Relaxed structures from a DFT study of Ga on Rh's site at the 1/2⟨110⟩ edge dislocation in Rh (Fm-3m)

They can include metastable forms and reference structures, such as a clean host or a free molecule. Learned potentials proposed many of the starting structures, and made any amorphous part.

The defect in the dipole's cell (GaRh743), relaxed in PBEsol with the first 500 atoms held:
744
Lattice="41.6992 0 0 0.0692 26.1953 2.3156 0 0 9.2623" pbc="T T T"
Rh 16.78 1.034 0.742
Rh 36.153 1.019 0.745
Rh 14 1.176 0.719
Rh 38.925 1.153 0.724
Rh 0.006 1.285 0.7
Rh 11.214 1.309 0.691
Rh 2.791 1.379 0.671
Rh 5.601 1.407 0.656
Rh 8.422 1.389 0.664
Rh 30.493 7.317 0.715
Rh 33.156 7.396 0.716
Rh 35.806 7.503 0.72
Rh 38.43 7.634 0.739
Rh 25.084 0.738 0.801
Rh 27.861 0.737 0.801
Rh 22.314 0.795 0.788
Rh 30.628 0.792 0.788
Rh 19.55 0.901 0.766
Rh 33.389 0.894 0.767
Rh 14.578 7.658 0.751
Rh 12.017 7.824 0.811
Rh 41.007 7.792 0.788
Rh 1.848 7.905 0.868
Rh 4.384 7.889 0.949
Rh 9.481 7.899 0.9
Rh 6.939 7.875 0.963
Rh 7.033 3.547 1.344
Rh 12.718 3.399 1.441
Rh 1.308 3.503 1.411
Rh 9.903 3.521 1.391
Rh 4.162 3.551 1.354
Rh 23.738 2.932 1.529
Rh 26.478 2.904 1.532
Rh 29.216 2.93 1.529
Rh 20.998 3.008 1.517
Rh 31.953 3.004 1.519
Rh 18.252 3.119 1.499
Rh 34.696 3.109 1.502
Rh 37.447 3.234 1.481
Rh 15.493 3.253 1.474
Rh 40.213 3.371 1.452
Rh 31.776 9.541 1.483
Rh 34.407 9.638 1.492
Rh 37.022 9.764 1.509
Rh 13.395 9.936 1.548
Rh 39.62 9.91 1.537
Rh 34.248 16.243 1.51
Rh 36.844 16.389 1.54
Rh 0.509 10.043 1.577
Rh 3.093 10.103 1.615
Rh 5.663 10.103 1.632
Rh 8.229 10.099 1.623
Rh 10.809 10.058 1.59
Rh 39.457 16.518 1.558
Rh 0.388 16.619 1.567
Rh 10.941 16.633 1.568
Rh 3.026 16.684 1.574
Rh 5.665 16.708 1.577
Rh 8.304 16.691 1.575
Rh 5.607 5.671 1.94
Rh 2.731 5.662 2.002
Rh 8.459 5.662 1.965
Rh 11.401 5.601 2.108
Rh 16.992 5.339 2.244
Rh 35.967 5.327 2.25
Rh 14.24 5.472 2.208
Rh 38.702 5.452 2.223
Rh 41.498 5.583 2.156
Rh 7.062 25.436 2.25
Rh 22.426 5.138 2.272
Rh 25.132 5.09 2.277
Rh 27.836 5.09 2.277
Rh 30.541 5.136 2.273
Rh 19.714 5.225 2.262
Rh 33.25 5.219 2.264
Rh 33.052 11.78 2.257
Rh 35.662 11.901 2.276
Rh 38.263 12.043 2.299
Rh 12.157 12.201 2.336
Rh 40.862 12.181 2.328
Rh 35.438 18.519 2.309
Rh 38.056 18.652 2.33
Rh 1.667 18.846 2.336
Rh 40.704 18.763 2.335
Rh 4.334 18.893 2.336
Rh 7.002 18.897 2.336
Rh 9.669 18.858 2.336
Rh 34.92 25 2.33
Rh 37.693 25.135 2.309
Rh 15.367 25.154 2.306
Rh 12.598 25.284 2.283
Rh 40.458 25.262 2.287
Rh 1.52 25.368 2.266
Rh 4.286 25.429 2.251
Rh 9.834 25.385 2.261
Rh 1.765 12.274 2.36
Rh 4.365 12.309 2.383
Rh 6.959 12.308 2.386
Rh 9.555 12.281 2.368
Rh 29.353 24.784 2.384
Rh 32.139 24.871 2.355
Rh 15.391 1.105 3.046
Rh 37.538 1.086 3.05
Rh 12.607 1.247 3.021
Rh 40.314 1.221 3.028
Rh 1.398 1.339 3
Rh 4.191 1.401 2.976
Rh 7.014 1.404 2.972
Rh 9.82 1.358 2.991
Rh 29.16 7.291 3.031
Rh 31.826 7.352 3.031
Rh 34.484 7.447 3.033
Rh 15.878 7.583 3.05
Rh 37.122 7.566 3.042
Rh 34.305 14.039 3.05
Rh 26.473 0.73 3.118
Rh 20.932 0.843 3.093
Rh 23.698 0.76 3.112
Rh 29.246 0.758 3.112
Rh 32.009 0.839 3.093
Rh 18.166 0.966 3.069
Rh 34.77 0.955 3.071
Rh 13.291 7.742 3.093
Rh 39.725 7.71 3.074
Rh 0.58 7.864 3.14
Rh 36.904 14.182 3.078
Rh 39.507 14.319 3.099
Rh 0.423 14.427 3.116
Rh 10.9 14.44 3.12
Rh 3.044 14.491 3.131
Rh 5.663 14.512 3.139
Rh 8.281 14.496 3.134
Rh 36.52 20.767 3.131
Rh 39.245 20.887 3.111
Rh 0.26 20.987 3.099
Rh 11.084 21.003 3.098
Rh 2.967 21.057 3.092
Rh 5.671 21.086 3.089
Rh 8.376 21.067 3.091
Rh 3.115 7.908 3.229
Rh 10.748 7.88 3.169
Rh 33.753 20.635 3.176
Rh 5.66 7.875 3.282
Rh 8.213 7.888 3.255
Rh 2.727 3.541 3.696
Rh 5.598 3.55 3.658
Rh 8.47 3.543 3.677
Rh 11.318 3.47 3.736
Rh 25.108 2.911 3.847
Rh 27.847 2.91 3.847
Rh 22.369 2.965 3.84
Rh 30.584 2.962 3.841
Rh 19.627 3.06 3.824
Rh 33.324 3.054 3.827
Rh 16.875 3.184 3.803
Rh 36.07 3.17 3.808
Rh 14.108 3.325 3.774
Rh 38.828 3.302 3.783
Rh 41.604 3.441 3.75
Rh 33.093 9.586 3.803
Rh 35.717 9.698 3.815
Rh 38.323 9.835 3.837
Rh 35.545 16.317 3.842
Rh 1.567 23.199 3.843
Rh 9.782 23.215 3.841
Rh 4.304 23.256 3.836
Rh 7.043 23.263 3.835
Rh 12.102 10.006 3.884
Rh 40.914 9.983 3.872
Rh 1.802 10.084 3.913
Rh 4.38 10.106 3.942
Rh 6.945 10.101 3.946
Rh 9.517 10.087 3.924
Rh 38.149 16.457 3.866
Rh 40.77 16.573 3.879
Rh 1.706 16.656 3.886
Rh 4.346 16.701 3.892
Rh 6.985 16.704 3.892
Rh 9.623 16.667 3.887
Rh 32.239 22.713 3.938
Rh 35.018 22.852 3.903
Rh 37.778 22.985 3.877
Rh 12.524 23.124 3.856
Rh 40.526 23.104 3.858
Rh 9.921 5.642 4.338
Rh 4.181 5.672 4.271
Rh 7.027 5.668 4.258
Rh 1.252 5.631 4.398
Rh 15.623 5.404 4.545
Rh 12.839 5.542 4.488
Rh 40.089 5.519 4.515
Rh 23.779 5.109 4.591
Rh 26.484 5.084 4.593
Rh 29.188 5.107 4.591
Rh 21.071 5.178 4.583
Rh 31.895 5.173 4.585
Rh 18.355 5.279 4.57
Rh 34.607 5.27 4.573
Rh 37.33 5.388 4.554
Rh 34.359 11.836 4.581
Rh 36.964 11.971 4.602
Rh 39.562 12.115 4.629
Rh 34.145 18.441 4.602
Rh 36.742 18.589 4.638
Rh 39.378 18.711 4.65
Rh 16.755 25.083 4.633
Rh 36.308 25.068 4.635
Rh 13.981 25.221 4.61
Rh 39.076 25.2 4.614
Rh 0.14 25.319 4.592
Rh 11.216 25.34 4.587
Rh 2.901 25.405 4.573
Rh 5.673 25.44 4.565
Rh 8.449 25.417 4.569
Rh 0.464 12.235 4.659
Rh 10.856 12.248 4.668
Rh 3.066 12.298 4.689
Rh 5.662 12.311 4.703
Rh 8.256 12.3 4.695
Rh 0.334 18.808 4.651
Rh 11.001 18.823 4.651
Rh 3 18.874 4.652
Rh 5.669 18.9 4.652
Rh 8.336 18.883 4.652
Rh 30.748 24.82 4.686
Rh 33.53 24.933 4.658
Rh 0.006 1.285 5.331
Rh 11.214 1.309 5.322
Rh 2.791 1.379 5.302
Rh 5.601 1.407 5.287
Rh 8.422 1.389 5.295
Rh 30.493 7.317 5.347
Rh 33.156 7.396 5.347
Rh 25.084 0.738 5.432
Rh 27.861 0.737 5.432
Rh 22.314 0.795 5.419
Rh 30.628 0.792 5.419
Rh 19.55 0.901 5.397
Rh 33.389 0.894 5.398
Rh 16.78 1.034 5.373
Rh 36.153 1.019 5.376
Rh 14 1.176 5.35
Rh 38.925 1.153 5.355
Rh 35.806 7.503 5.351
Rh 38.43 7.634 5.37
Rh 14.578 7.658 5.382
Rh 12.017 7.824 5.443
Rh 41.007 7.792 5.419
Rh 35.604 14.11 5.38
Rh 38.204 14.253 5.405
Rh 40.813 14.378 5.423
Rh 1.733 14.465 5.44
Rh 9.59 14.474 5.443
Rh 37.885 20.829 5.435
Rh 40.603 20.94 5.42
Rh 1.614 21.026 5.41
Rh 9.729 21.04 5.409
Rh 12.44 20.958 5.419
Rh 4.32 21.077 5.406
Rh 7.023 21.083 5.405
Rh 1.848 7.905 5.5
Rh 9.481 7.899 5.531
Rh 4.354 14.506 5.452
Rh 6.972 14.509 5.454
Rh 35.145 20.702 5.464
Rh 4.384 7.889 5.58
Rh 6.939 7.875 5.594
Rh 1.308 3.503 6.042
Rh 7.033 3.547 5.975
Rh 9.903 3.521 6.022
Rh 4.162 3.551 5.985
Rh 20.998 3.008 6.148
Rh 18.252 3.119 6.13
Rh 34.696 3.109 6.133
Rh 37.447 3.234 6.112
Rh 15.493 3.252 6.105
Rh 12.718 3.399 6.072
Rh 40.213 3.371 6.083
Rh 31.776 9.541 6.114
Rh 34.407 9.638 6.123
Rh 37.022 9.764 6.14
Rh 34.248 16.243 6.141
Rh 5.673 23.266 6.15
Rh 23.738 2.932 6.16
Rh 26.478 2.904 6.163
Rh 29.216 2.93 6.161
Rh 31.953 3.004 6.15
Rh 13.395 9.936 6.179
Rh 39.62 9.91 6.169
Rh 0.509 10.043 6.208
Rh 3.093 10.103 6.246
Rh 10.809 10.058 6.221
Rh 36.844 16.389 6.171
Rh 39.457 16.518 6.189
Rh 0.388 16.619 6.198
Rh 10.941 16.633 6.199
Rh 3.026 16.684 6.205
Rh 5.665 16.708 6.208
Rh 8.304 16.691 6.206
Rh 33.633 22.782 6.235
Rh 36.4 22.92 6.205
Rh 39.153 23.047 6.183
Rh 13.897 23.066 6.181
Rh 0.198 23.155 6.166
Rh 2.935 23.233 6.154
Rh 8.413 23.245 6.153
Rh 11.152 23.174 6.163
Rh 5.663 10.103 6.263
Rh 8.229 10.099 6.254
Rh 2.731 5.662 6.633
Rh 5.607 5.671 6.571
Rh 8.459 5.662 6.597
Rh 11.401 5.601 6.739
Rh 14.24 5.472 6.839
Rh 41.498 5.583 6.787
Rh 22.426 5.138 6.903
Rh 25.132 5.09 6.908
Rh 27.836 5.09 6.908
Rh 30.541 5.136 6.904
Rh 19.714 5.225 6.893
Rh 33.25 5.219 6.895
Rh 16.992 5.339 6.875
Rh 35.967 5.327 6.881
Rh 38.702 5.452 6.854
Rh 33.052 11.78 6.888
Rh 35.662 11.901 6.907
Rh 38.263 12.043 6.93
Rh 35.438 18.519 6.94
Rh 37.693 25.135 6.94
Rh 15.367 25.154 6.937
Rh 12.598 25.284 6.914
Rh 40.458 25.262 6.919
Rh 1.52 25.368 6.897
Rh 4.286 25.429 6.883
Rh 7.062 25.436 6.881
Rh 9.834 25.385 6.892
Rh 12.157 12.201 6.967
Rh 40.862 12.181 6.959
Rh 1.765 12.274 6.991
Rh 4.365 12.309 7.014
Rh 6.959 12.308 7.017
Rh 9.555 12.281 6.999
Rh 38.056 18.652 6.961
Rh 1.667 18.846 6.967
Rh 40.704 18.763 6.967
Rh 4.334 18.893 6.967
Rh 7.002 18.897 6.967
Rh 9.669 18.858 6.967
Rh 29.353 24.784 7.015
Rh 32.139 24.871 6.986
Rh 34.92 25 6.961
Rh 1.398 1.339 7.631
Rh 4.191 1.401 7.607
Rh 7.014 1.404 7.603
Rh 9.82 1.358 7.622
Rh 26.473 0.73 7.749
Rh 20.932 0.843 7.724
Rh 23.698 0.76 7.743
Rh 29.246 0.758 7.742
Rh 32.009 0.839 7.724
Rh 18.166 0.966 7.7
Rh 34.77 0.955 7.702
Rh 15.391 1.105 7.677
Rh 37.538 1.086 7.681
Rh 12.607 1.247 7.652
Rh 40.314 1.221 7.659
Rh 29.16 7.291 7.662
Rh 31.826 7.352 7.662
Rh 34.484 7.447 7.663
Rh 15.878 7.583 7.681
Rh 37.122 7.566 7.673
Rh 13.291 7.742 7.723
Rh 39.725 7.71 7.705
Rh 34.305 14.039 7.682
Rh 36.904 14.182 7.709
Rh 39.507 14.319 7.73
Rh 0.423 14.427 7.747
Rh 39.245 20.887 7.742
Rh 0.26 20.987 7.73
Rh 11.084 21.003 7.729
Rh 2.967 21.057 7.723
Rh 5.671 21.086 7.721
Rh 8.376 21.067 7.722
Rh 0.58 7.864 7.771
Rh 10.748 7.88 7.8
Rh 10.9 14.44 7.751
Rh 3.044 14.491 7.762
Rh 5.663 14.512 7.77
Rh 8.281 14.496 7.765
Rh 33.753 20.635 7.808
Rh 36.52 20.767 7.763
Rh 3.115 7.909 7.86
Rh 5.66 7.875 7.913
Rh 8.213 7.888 7.885
Rh 2.727 3.541 8.327
Rh 5.598 3.55 8.288
Rh 8.47 3.543 8.308
Rh 16.874 3.183 8.434
Rh 36.07 3.17 8.439
Rh 14.108 3.325 8.405
Rh 38.828 3.302 8.414
Rh 41.604 3.441 8.381
Rh 11.318 3.469 8.366
Rh 33.093 9.586 8.434
Rh 35.717 9.698 8.446
Rh 25.108 2.911 8.478
Rh 27.847 2.91 8.478
Rh 22.369 2.965 8.471
Rh 30.584 2.962 8.472
Rh 19.627 3.06 8.455
Rh 33.324 3.054 8.457
Rh 38.323 9.835 8.468
Rh 12.102 10.006 8.515
Rh 40.914 9.983 8.503
Rh 1.802 10.084 8.544
Rh 35.545 16.317 8.473
Rh 38.149 16.457 8.497
Rh 40.77 16.573 8.51
Rh 1.706 16.656 8.517
Rh 4.346 16.701 8.523
Rh 6.985 16.704 8.523
Rh 9.623 16.667 8.518
Rh 35.018 22.852 8.534
Rh 37.778 22.985 8.508
Rh 12.524 23.124 8.487
Rh 40.526 23.104 8.489
Rh 1.567 23.199 8.474
Rh 9.782 23.215 8.472
Rh 4.304 23.256 8.467
Rh 7.043 23.263 8.466
Rh 4.38 10.106 8.573
Rh 6.945 10.101 8.577
Rh 9.517 10.087 8.555
Rh 32.239 22.713 8.569
Rh 4.181 5.672 8.902
Rh 7.027 5.668 8.889
Rh 1.251 5.631 9.029
Rh 9.921 5.642 8.969
Rh 12.839 5.542 9.119
Rh 40.089 5.519 9.145
Rh 23.779 5.109 9.221
Rh 26.484 5.084 9.224
Rh 29.188 5.107 9.222
Rh 21.071 5.178 9.214
Rh 31.895 5.173 9.216
Rh 18.355 5.279 9.201
Rh 34.607 5.27 9.204
Rh 15.623 5.404 9.176
Rh 37.33 5.388 9.185
Rh 34.359 11.836 9.212
Rh 36.964 11.971 9.233
Rh 34.145 18.441 9.233
Rh 13.981 25.221 9.241
Rh 39.076 25.2 9.245
Rh 0.14 25.319 9.223
Rh 11.216 25.34 9.218
Rh 2.901 25.405 9.204
Rh 5.673 25.44 9.196
Rh 8.449 25.417 9.2
Rh 39.562 12.115 9.259
Rh 0.464 12.235 9.29
Rh 10.856 12.248 9.299
Rh 3.066 12.298 9.32
Rh 5.662 12.311 9.334
Rh 8.256 12.3 9.326
Rh 36.742 18.589 9.269
Rh 39.378 18.711 9.28
Rh 0.334 18.808 9.282
Rh 11.001 18.823 9.282
Rh 3 18.874 9.282
Rh 5.669 18.9 9.283
Rh 8.336 18.883 9.282
Rh 30.748 24.82 9.317
Rh 33.53 24.933 9.288
Rh 16.755 25.083 9.264
Rh 36.308 25.068 9.266
Rh 35.604 14.11 10.011
Rh 38.204 14.253 10.035
Rh 1.614 21.026 10.041
Rh 9.729 21.04 10.04
Rh 12.44 20.958 10.05
Rh 4.32 21.078 10.036
Rh 7.023 21.083 10.036
Rh 40.813 14.378 10.054
Rh 1.733 14.465 10.071
Rh 4.354 14.506 10.083
Rh 6.972 14.509 10.085
Rh 9.59 14.474 10.074
Rh 35.145 20.702 10.095
Rh 37.885 20.829 10.066
Rh 40.603 20.94 10.051
Rh 36.4 22.92 10.836
Rh 39.153 23.047 10.813
Rh 13.897 23.066 10.812
Rh 0.198 23.155 10.796
Rh 2.935 23.233 10.785
Rh 8.413 23.245 10.784
Rh 11.152 23.174 10.794
Rh 5.673 23.266 10.781
Rh 33.633 22.782 10.866
Rh 22.492 7.319 0.715
Rh 25.158 7.275 0.715
Rh 27.826 7.275 0.715
Rh 19.831 7.401 0.717
Rh 17.188 7.516 0.725
Rh 23.932 16.074 1.424
Rh 29.077 16.067 1.433
Rh 21.223 9.543 1.484
Rh 23.861 9.48 1.477
Rh 26.498 9.463 1.474
Rh 29.138 9.482 1.477
Rh 18.597 9.648 1.496
Rh 15.987 9.782 1.516
Rh 21.361 16.12 1.472
Rh 31.66 16.115 1.468
Rh 18.779 16.253 1.51
Rh 16.18 16.405 1.541
Rh 13.569 16.535 1.557
Rh 25.234 18.299 2.085
Rh 27.789 18.287 2.092
Rh 22.576 11.693 2.248
Rh 25.193 11.665 2.229
Rh 27.812 11.663 2.228
Rh 30.432 11.698 2.24
Rh 22.693 18.272 2.158
Rh 30.328 18.262 2.17
Rh 20.156 18.366 2.241
Rh 19.96 11.788 2.258
Rh 17.351 11.915 2.278
Rh 14.754 12.064 2.304
Rh 32.866 18.359 2.255
Rh 17.592 18.53 2.303
Rh 14.976 18.67 2.328
Rh 12.33 18.78 2.334
Rh 18.146 25.011 2.329
Rh 23.721 24.788 2.384
Rh 26.542 24.765 2.396
Rh 20.932 24.875 2.356
Rh 23.824 7.292 3.031
Rh 26.492 7.269 3.03
Rh 21.16 7.356 3.032
Rh 18.507 7.456 3.035
Rh 21.311 13.932 3.022
Rh 23.911 13.875 2.993
Rh 26.505 13.861 2.976
Rh 29.101 13.869 2.989
Rh 31.704 13.924 3.018
Rh 18.713 14.048 3.049
Rh 16.117 14.198 3.079
Rh 13.514 14.337 3.101
Rh 16.528 20.783 3.133
Rh 13.799 20.906 3.11
Rh 19.302 20.644 3.186
Rh 22.207 20.536 3.326
Rh 30.873 20.53 3.305
Rh 25.117 20.506 3.418
Rh 27.956 20.498 3.415
Rh 25.231 16.071 3.733
Rh 27.794 16.066 3.735
Rh 22.541 9.513 3.794
Rh 25.18 9.467 3.79
Rh 27.818 9.467 3.79
Rh 30.458 9.506 3.795
Rh 19.908 9.592 3.805
Rh 17.29 9.712 3.82
Rh 14.69 9.858 3.846
Rh 22.653 16.089 3.76
Rh 30.369 16.08 3.763
Rh 20.063 16.178 3.803
Rh 32.955 16.172 3.805
Rh 17.476 16.33 3.841
Rh 14.876 16.473 3.865
Rh 12.256 16.589 3.879
Rh 20.826 22.716 3.941
Rh 18.04 22.863 3.904
Rh 15.275 23.003 3.876
Rh 23.669 22.631 3.999
Rh 26.541 22.623 4.025
Rh 29.409 22.625 3.993
Rh 23.96 18.282 4.431
Rh 26.512 18.297 4.397
Rh 29.061 18.265 4.442
Rh 26.504 11.659 4.541
Rh 29.122 11.675 4.549
Rh 21.423 18.298 4.514
Rh 31.596 18.294 4.531
Rh 21.266 11.739 4.569
Rh 23.886 11.678 4.554
Rh 31.743 11.733 4.564
Rh 18.652 11.847 4.582
Rh 16.051 11.988 4.606
Rh 13.455 12.137 4.635
Rh 18.88 18.447 4.597
Rh 16.288 18.604 4.635
Rh 13.655 18.728 4.648
Rh 22.326 24.823 4.687
Rh 25.128 24.77 4.708
Rh 27.952 24.768 4.708
Rh 19.539 24.94 4.657
Rh 22.492 7.32 5.345
Rh 25.158 7.275 5.346
Rh 27.825 7.277 5.346
Rh 19.831 7.402 5.348
Rh 22.612 13.897 5.319
Rh 25.211 13.863 5.298
Rh 27.802 13.861 5.297
Rh 30.402 13.889 5.317
Rh 33.005 13.975 5.35
Rh 17.189 7.518 5.356
Rh 20.011 13.982 5.353
Rh 17.416 14.123 5.382
Rh 14.817 14.271 5.406
Rh 12.208 14.394 5.426
Rh 15.161 20.847 5.435
Rh 32.338 20.574 5.54
Rh 17.907 20.714 5.468
Rh 20.737 20.578 5.559
Rh 23.681 20.519 5.703
Rh 26.534 20.5 5.742
Rh 29.399 20.505 5.693
Rh 26.504 16.068 6.044
Rh 21.224 9.542 6.115
Rh 23.859 9.48 6.107
Rh 26.497 9.466 6.106
Rh 29.138 9.482 6.108
Rh 18.599 9.654 6.129
Rh 15.988 9.782 6.147
Rh 21.369 16.126 6.099
Rh 23.94 16.077 6.054
Rh 29.078 16.066 6.059
Rh 31.661 16.115 6.099
Rh 18.781 16.248 6.136
Rh 16.181 16.404 6.167
Rh 13.57 16.535 6.188
Rh 19.429 22.787 6.236
Rh 16.655 22.935 6.205
Rh 25.106 22.627 6.333
Rh 27.975 22.619 6.331
Rh 22.238 22.66 6.283
Rh 30.834 22.655 6.278
Rh 25.231 18.291 6.723
Rh 27.789 18.281 6.727
Rh 22.692 18.291 6.78
Rh 30.328 18.262 6.8
Rh 22.576 11.701 6.874
Rh 25.197 11.657 6.859
Rh 27.813 11.662 6.86
Rh 30.433 11.698 6.872
Rh 19.956 11.781 6.889
Rh 17.35 11.916 6.91
Rh 14.754 12.064 6.936
Rh 20.158 18.36 6.881
Rh 32.866 18.36 6.886
Rh 17.592 18.528 6.936
Rh 14.976 18.67 6.958
Rh 12.331 18.78 6.966
Rh 23.723 24.788 7.016
Rh 26.54 24.764 7.026
Rh 20.932 24.876 6.987
Rh 18.147 25.011 6.96
Rh 21.313 13.925 7.65
Rh 23.91 13.871 7.62
Rh 26.504 13.862 7.608
Rh 29.101 13.868 7.619
Rh 31.703 13.925 7.649
Rh 23.824 7.292 7.661
Rh 26.492 7.269 7.661
Rh 21.16 7.356 7.663
Rh 18.507 7.455 7.666
Rh 18.716 14.051 7.681
Rh 16.118 14.198 7.71
Rh 13.515 14.338 7.733
Rh 13.799 20.905 7.742
Rh 19.306 20.641 7.816
Rh 16.529 20.782 7.764
Rh 30.873 20.53 7.935
Rh 22.221 20.537 7.963
Rh 25.117 20.505 8.049
Rh 27.957 20.497 8.045
Rh 22.541 9.511 8.427
Rh 25.179 9.465 8.422
Rh 27.818 9.467 8.422
Rh 30.457 9.507 8.427
Rh 19.908 9.589 8.437
Ga 22.652 16.08 8.39
Rh 25.208 16.07 8.365
Rh 27.79 16.065 8.366
Rh 30.359 16.08 8.393
Rh 20.087 16.179 8.435
Rh 32.951 16.172 8.436
Rh 17.289 9.712 8.452
Rh 14.689 9.858 8.477
Rh 17.482 16.329 8.471
Rh 14.887 16.473 8.495
Rh 12.259 16.589 8.51
Rh 18.039 22.863 8.534
Rh 15.275 23.003 8.507
Rh 23.671 22.634 8.631
Rh 29.409 22.625 8.624
Rh 20.827 22.716 8.57
Rh 26.541 22.623 8.655
Rh 26.511 18.296 9.028
Rh 21.435 18.306 9.149
Rh 23.957 18.284 9.062
Rh 29.061 18.267 9.074
Rh 21.267 11.736 9.196
Rh 23.884 11.675 9.181
Rh 26.501 11.66 9.173
Rh 29.121 11.676 9.181
Rh 31.743 11.733 9.195
Rh 18.654 11.847 9.214
Rh 16.052 11.988 9.237
Rh 31.595 18.293 9.162
Rh 18.881 18.445 9.227
Rh 13.456 12.137 9.266
Rh 16.288 18.605 9.266
Rh 13.657 18.727 9.278
Rh 22.326 24.823 9.318
Rh 25.13 24.77 9.34
Rh 27.953 24.768 9.339
Rh 19.539 24.939 9.288
Rh 25.205 13.866 9.925
Rh 27.8 13.864 9.925
Rh 30.401 13.889 9.949
Rh 22.61 13.88 9.959
Rh 20.014 13.984 9.979
Rh 33.005 13.975 9.981
Rh 17.416 14.125 10.011
Rh 14.817 14.271 10.038
Rh 12.208 14.395 10.057
Rh 17.908 20.715 10.1
Rh 15.161 20.847 10.067
Rh 20.724 20.586 10.187
Rh 32.336 20.573 10.171
Rh 23.678 20.516 10.342
Rh 29.399 20.505 10.325
Rh 26.533 20.502 10.371
Rh 26.501 16.073 10.679
Rh 16.656 22.935 10.836
Rh 22.238 22.659 10.915
Rh 30.833 22.655 10.909
Rh 19.433 22.786 10.868
Rh 25.108 22.627 10.967
Rh 27.976 22.62 10.963
